Relaxed structures: BiAt

In BiAt, one Bi atom in 12 (3-fold site) was replaced by As, Se or Sb. All runs used one cell of 24 atoms, in which the atoms and the lattice relaxed.

BiAt (C2/m), relaxed in r2SCAN+D4 (our DFT code):
{"group": "C2/m", "cell": {"a": 15.285, "b": 4.427, "c": 10.857, "beta": 108.06}, "sites": [["At", "4i", 0.0459, 0.5, 0.7179], ["At", "4i", 0.1384, 0, 0.1138], ["Bi", "4i", 0.1804, 0, 0.4903], ["Bi", "4i", 0.2036, 0, 0.7817]]}

BiAt (C2/m), relaxed in LDA (CP2K):
{"group": "C2/m", "cell": {"a": 14.78, "b": 4.385, "c": 10.566, "beta": 109.48}, "sites": [["At", "4i", 0.0335, 0.5, 0.7115], ["At", "4i", 0.1395, 0, 0.1057], ["Bi", "4i", 0.178, 0, 0.484], ["Bi", "4i", 0.197, 0, 0.7801]]}

As substituting for Bi (3-fold site) in BiAt (C2/m), 1 in 12, relaxed in r2SCAN+D3(BJ) (our DFT code):
24
Lattice="7.5779 -6.5644 -0.1315 -7.5779 -6.5644 0.1315 3.082 0 -10.2957" pbc="T T T"
At 4.807 -8.764 -9.168
At 4.807 -4.365 -9.168
At -2.762 -6.564 -9.05
Bi 6.91 -6.564 -8.138
Bi -0.68 -8.73 -8.011
Bi -0.68 -4.399 -8.011
At 1.572 -6.564 -7.407
At 1.517 -10.936 -7.316
At 1.517 -2.192 -7.316
Bi 4.286 -8.789 -5.284
Bi 4.286 -4.34 -5.284
As -3.114 -6.564 -5.081
Bi 6.349 -6.564 -5.13
Bi -1.262 -8.641 -4.986
Bi -1.262 -4.488 -4.986
At 1.537 -10.949 -2.949
At 1.536 -6.564 -2.908
At 1.537 -2.18 -2.949
Bi -3.772 -6.564 -2.372
Bi 3.745 -8.761 -2.27
Bi 3.745 -4.367 -2.27
At 5.839 -6.564 -1.241
At -1.736 -8.736 -1.127
At -1.736 -4.392 -1.127

As substituting for Bi (3-fold site) in BiAt (C2/m), 1 in 12, relaxed in rVV10 (our DFT code):
24
Lattice="7.53 -6.6796 -0.2849 -7.53 -6.6796 0.2849 3.2706 0 -10.3163" pbc="T T T"
At 4.983 -8.924 -9.312
At 4.983 -4.436 -9.312
At -2.516 -6.68 -9.052
Bi 7.104 -6.68 -8.233
Bi -0.43 -8.888 -7.942
Bi -0.43 -4.471 -7.942
At 1.869 -6.68 -7.361
At 1.824 -11.144 -7.299
At 1.824 -2.215 -7.299
Bi 4.341 -8.938 -5.414
Bi 4.341 -4.421 -5.414
Bi 6.437 -6.68 -5.175
As -3.051 -6.68 -5.077
Bi -1.15 -8.787 -4.882
Bi -1.15 -4.572 -4.882
At 1.428 -11.131 -2.997
At 1.428 -2.228 -2.997
At 1.448 -6.68 -2.937
Bi 3.7 -8.918 -2.351
Bi 3.7 -4.442 -2.351
Bi -3.787 -6.68 -2.312
At 5.811 -6.68 -1.266
At -1.729 -8.871 -0.994
At -1.729 -4.489 -0.994

As substituting for Bi (3-fold site) in BiAt (C2/m), 1 in 12, relaxed in r2SCAN+D4 (our DFT code):
24
Lattice="7.6216 -6.58 -0.1124 -7.6216 -6.58 0.1124 3.0729 0 -10.3435" pbc="T T T"
At 4.818 -8.783 -9.19
At 4.818 -4.377 -9.19
At -2.799 -6.58 -9.088
Bi 6.924 -6.58 -8.16
Bi -0.712 -8.749 -8.054
Bi -0.712 -4.411 -8.054
At 1.543 -6.58 -7.452
At 1.485 -10.958 -7.352
At 1.485 -2.202 -7.352
Bi 4.303 -8.81 -5.292
Bi 4.303 -4.35 -5.292
As -3.134 -6.58 -5.105
Bi 6.369 -6.58 -5.149
Bi -1.286 -8.661 -5.023
Bi -1.286 -4.499 -5.023
At 1.564 -10.979 -2.96
At 1.564 -2.181 -2.96
At 1.558 -6.58 -2.917
Bi -3.79 -6.58 -2.397
Bi 3.763 -8.782 -2.277
Bi 3.763 -4.377 -2.277
At -1.76 -8.761 -1.154
At 5.855 -6.58 -1.25
At -1.76 -4.399 -1.154

As substituting for Bi (3-fold site) in BiAt (C2/m), 1 in 12, relaxed in LDA (CP2K):
24
Lattice="7.3525 -6.5145 -0.2206 -7.3525 -6.5145 0.2206 3.1159 0 -10.0406" pbc="T T T"
At 4.823 -8.699 -9.034
At 4.823 -4.33 -9.034
At -2.496 -6.514 -8.824
Bi 6.891 -6.514 -7.97
Bi -0.458 -8.675 -7.751
Bi -0.458 -4.354 -7.751
At 1.727 -10.87 -7.069
At 1.77 -6.514 -7.145
At 1.727 -2.159 -7.069
Bi 4.211 -8.717 -5.244
Bi 4.211 -4.312 -5.244
As -3.021 -6.514 -4.991
Bi 6.236 -6.514 -5.004
Bi -1.174 -8.566 -4.781
Bi -1.174 -4.463 -4.781
At 1.363 -10.851 -2.925
At 1.394 -6.514 -2.895
At 1.363 -2.178 -2.925
Bi 3.581 -8.698 -2.269
Bi -3.737 -6.514 -2.292
Bi 3.581 -4.331 -2.269
At 5.645 -6.514 -1.204
At -1.718 -8.652 -1.008
At -1.718 -4.377 -1.008

Se substituting for Bi (3-fold site) in BiAt (C2/m), 1 in 12, relaxed in r2SCAN+D3(BJ) (our DFT code):
24
Lattice="7.4108 -6.7295 -0.1316 -7.4108 -6.7295 0.1316 3.0075 0 -10.2531" pbc="T T T"
At 4.742 -8.995 -9.143
At -2.601 -6.729 -9.107
At 4.742 -4.464 -9.143
Bi 6.782 -6.729 -8.122
Bi -0.601 -8.981 -7.961
Bi -0.601 -4.478 -7.961
At 1.577 -6.729 -7.36
At 1.556 -11.236 -7.301
At 1.556 -2.223 -7.301
Bi 4.181 -8.978 -5.293
Bi 4.181 -4.481 -5.293
Bi 6.221 -6.729 -5.123
Bi -1.176 -8.993 -4.929
Se -2.914 -6.729 -4.887
Bi -1.176 -4.466 -4.929
At 1.389 -11.186 -2.977
At 1.389 -2.273 -2.977
At 1.429 -6.729 -2.898
Bi 3.601 -8.964 -2.284
Bi 3.601 -4.495 -2.284
Bi -3.844 -6.729 -2.246
At 5.659 -6.729 -1.261
At -1.802 -8.933 -1.129
At -1.802 -4.526 -1.129

Se substituting for Bi (3-fold site) in BiAt (C2/m), 1 in 12, relaxed in rVV10 (our DFT code):
24
Lattice="7.395 -6.8367 -0.2753 -7.395 -6.8367 0.2753 3.1995 0 -10.2782" pbc="T T T"
At 4.91 -9.147 -9.275
At 4.91 -4.527 -9.275
At -2.385 -6.837 -9.089
Bi 6.973 -6.837 -8.223
Bi -0.374 -9.136 -7.896
Bi -0.374 -4.538 -7.896
At 1.838 -11.438 -7.319
At 1.844 -6.837 -7.349
At 1.838 -2.236 -7.319
Bi 4.249 -9.125 -5.406
Bi 4.249 -4.548 -5.406
Bi 6.326 -6.837 -5.177
Se -2.901 -6.837 -4.872
Bi -1.085 -9.108 -4.823
Bi -1.085 -4.566 -4.823
At 1.313 -11.334 -3.032
At 1.313 -2.34 -3.032
At 1.382 -6.837 -2.921
Bi 3.601 -9.105 -2.351
Bi 3.601 -4.569 -2.351
Bi -3.868 -6.837 -2.16
At 5.679 -6.837 -1.3
At -1.78 -9.059 -1.02
At -1.78 -4.615 -1.02

Se substituting for Bi (3-fold site) in BiAt (C2/m), 1 in 12, relaxed in r2SCAN+D4 (our DFT code):
24
Lattice="7.4438 -6.7438 -0.1129 -7.4438 -6.7438 0.1129 2.9942 0 -10.2977" pbc="T T T"
At 4.749 -9.008 -9.162
At 4.749 -4.48 -9.162
At -2.635 -6.744 -9.141
Bi 6.789 -6.744 -8.134
Bi -0.632 -8.998 -8.002
Bi -0.632 -4.49 -8.002
At 1.549 -6.744 -7.399
At 1.521 -11.254 -7.329
At 1.521 -2.234 -7.329
Bi 4.189 -9 -5.304
Bi 4.189 -4.487 -5.304
Bi 6.235 -6.744 -5.139
Bi -1.194 -9.01 -4.97
Bi -1.194 -4.477 -4.97
Se -2.932 -6.744 -4.913
At 1.409 -11.214 -2.984
At 1.409 -2.274 -2.984
At 1.44 -6.744 -2.91
Bi 3.613 -8.983 -2.293
Bi -3.853 -6.744 -2.269
Bi 3.613 -4.505 -2.293
At 5.664 -6.744 -1.267
At -1.818 -8.959 -1.154
At -1.818 -4.528 -1.154

Se substituting for Bi (3-fold site) in BiAt (C2/m), 1 in 12, relaxed in LDA (CP2K):
24
Lattice="7.2364 -6.6622 -0.1957 -7.2364 -6.6622 0.1957 3.0298 0 -10.0019" pbc="T T T"
At 4.742 -8.906 -8.982
At 4.742 -4.419 -8.982
At -2.421 -6.662 -8.871
Bi 6.761 -6.662 -7.952
Bi -0.435 -8.896 -7.723
Bi -0.435 -4.428 -7.723
At 1.712 -11.135 -7.081
At 1.735 -6.662 -7.148
At 1.712 -2.19 -7.081
Bi 4.123 -8.892 -5.232
Bi 4.123 -4.432 -5.232
Bi 6.128 -6.662 -4.991
Se -2.88 -6.662 -4.795
Bi -1.116 -8.875 -4.739
Bi -1.116 -4.449 -4.739
At 1.259 -11.056 -2.947
At 1.328 -6.662 -2.885
At 1.259 -2.268 -2.947
Bi 3.48 -8.877 -2.264
Bi 3.48 -4.448 -2.264
Bi -3.814 -6.662 -2.126
At 5.516 -6.662 -1.233
At -1.763 -8.84 -1.043
At -1.763 -4.485 -1.043

Sb substituting for Bi (3-fold site) in BiAt (C2/m), 1 in 12, relaxed in r2SCAN+D3(BJ) (our DFT code):
24
Lattice="7.5868 -6.6092 -0.1587 -7.5868 -6.6092 0.1587 3.1218 0 -10.3292" pbc="T T T"
At 4.855 -8.814 -9.21
At 4.855 -4.404 -9.21
At -2.715 -6.609 -9.078
Bi 6.945 -6.609 -8.175
Bi -0.644 -8.808 -8.028
Bi -0.644 -4.41 -8.028
At 1.556 -11.012 -7.373
At 1.578 -6.609 -7.413
At 1.556 -2.206 -7.373
Bi 4.316 -8.822 -5.322
Bi 4.316 -4.397 -5.322
Bi 6.382 -6.609 -5.161
Sb -3.2 -6.609 -5.136
Bi -1.206 -8.787 -5.004
Bi -1.206 -4.432 -5.004
At 1.547 -11.014 -2.933
At 1.549 -6.609 -2.925
At 1.547 -2.204 -2.933
Bi 3.761 -8.814 -2.304
Bi 3.761 -4.405 -2.304
Bi -3.816 -6.609 -2.21
At 5.848 -6.609 -1.269
At -1.74 -8.805 -1.118
At -1.74 -4.413 -1.118

Sb substituting for Bi (3-fold site) in BiAt (C2/m), 1 in 12, relaxed in rVV10 (our DFT code):
24
Lattice="7.54 -6.7368 -0.3059 -7.54 -6.7368 0.3059 3.3028 0 -10.3399" pbc="T T T"
At 5.024 -8.985 -9.343
At 5.024 -4.489 -9.343
At -2.496 -6.737 -9.062
Bi 7.13 -6.737 -8.258
Bi -0.41 -8.981 -7.962
Bi -0.41 -4.493 -7.962
At 1.855 -6.737 -7.37
At 1.839 -11.228 -7.341
At 1.839 -2.246 -7.341
Bi 4.369 -8.991 -5.446
Bi 4.369 -4.483 -5.446
Bi 6.465 -6.737 -5.196
Sb -3.113 -6.737 -5.116
Bi -1.085 -8.952 -4.893
Bi -1.085 -4.522 -4.893
At 1.45 -11.225 -2.976
At 1.457 -6.737 -2.962
At 1.45 -2.249 -2.976
Bi 3.713 -8.984 -2.384
Bi 3.713 -4.49 -2.384
Bi -3.819 -6.737 -2.143
At 5.814 -6.737 -1.292
At -1.729 -8.972 -0.995
At -1.729 -4.501 -0.995

Sb substituting for Bi (3-fold site) in BiAt (C2/m), 1 in 12, relaxed in r2SCAN+D4 (our DFT code):
24
Lattice="7.6336 -6.6195 -0.1444 -7.6336 -6.6195 0.1444 3.1205 0 -10.379" pbc="T T T"
At 4.877 -8.827 -9.237
At 4.877 -4.412 -9.237
At -2.74 -6.62 -9.122
Bi 6.967 -6.62 -8.2
Bi -0.67 -8.822 -8.068
Bi -0.67 -4.417 -8.068
At 1.553 -6.62 -7.452
At 1.534 -11.029 -7.41
At 1.534 -2.21 -7.41
Bi 4.338 -8.835 -5.334
Bi 4.338 -4.404 -5.334
Sb -3.222 -6.62 -5.162
Bi 6.407 -6.62 -5.182
Bi -1.229 -8.801 -5.041
Bi -1.229 -4.438 -5.041
At 1.569 -11.031 -2.943
At 1.572 -6.62 -2.938
At 1.569 -2.208 -2.943
Bi 3.785 -8.828 -2.315
Bi 3.785 -4.411 -2.315
Bi -3.839 -6.62 -2.233
At 5.871 -6.62 -1.279
At -1.765 -8.821 -1.143
At -1.765 -4.418 -1.143

Sb substituting for Bi (3-fold site) in BiAt (C2/m), 1 in 12, relaxed in LDA (CP2K):
24
Lattice="7.3732 -6.5612 -0.2434 -7.3732 -6.5612 0.2434 3.1548 0 -10.0669" pbc="T T T"
At 4.875 -8.749 -9.066
At 4.875 -4.373 -9.066
At -2.479 -6.561 -8.848
Bi 6.93 -6.561 -8.002
Bi -0.438 -8.748 -7.771
Bi -0.438 -4.375 -7.771
At 1.767 -6.561 -7.155
At 1.747 -10.937 -7.113
At 1.747 -2.185 -7.113
Bi 4.247 -8.754 -5.277
Bi 4.247 -4.368 -5.277
Sb -3.08 -6.561 -5.021
Bi 6.273 -6.561 -5.03
Bi -1.112 -8.72 -4.793
Bi -1.112 -4.403 -4.793
At 1.391 -10.932 -2.916
At 1.402 -6.561 -2.913
At 1.391 -2.19 -2.916
Bi 3.596 -8.751 -2.302
Bi 3.596 -4.371 -2.302
Bi -3.771 -6.561 -2.122
At 5.651 -6.561 -1.233
At -1.723 -8.738 -1
At -1.723 -4.384 -1
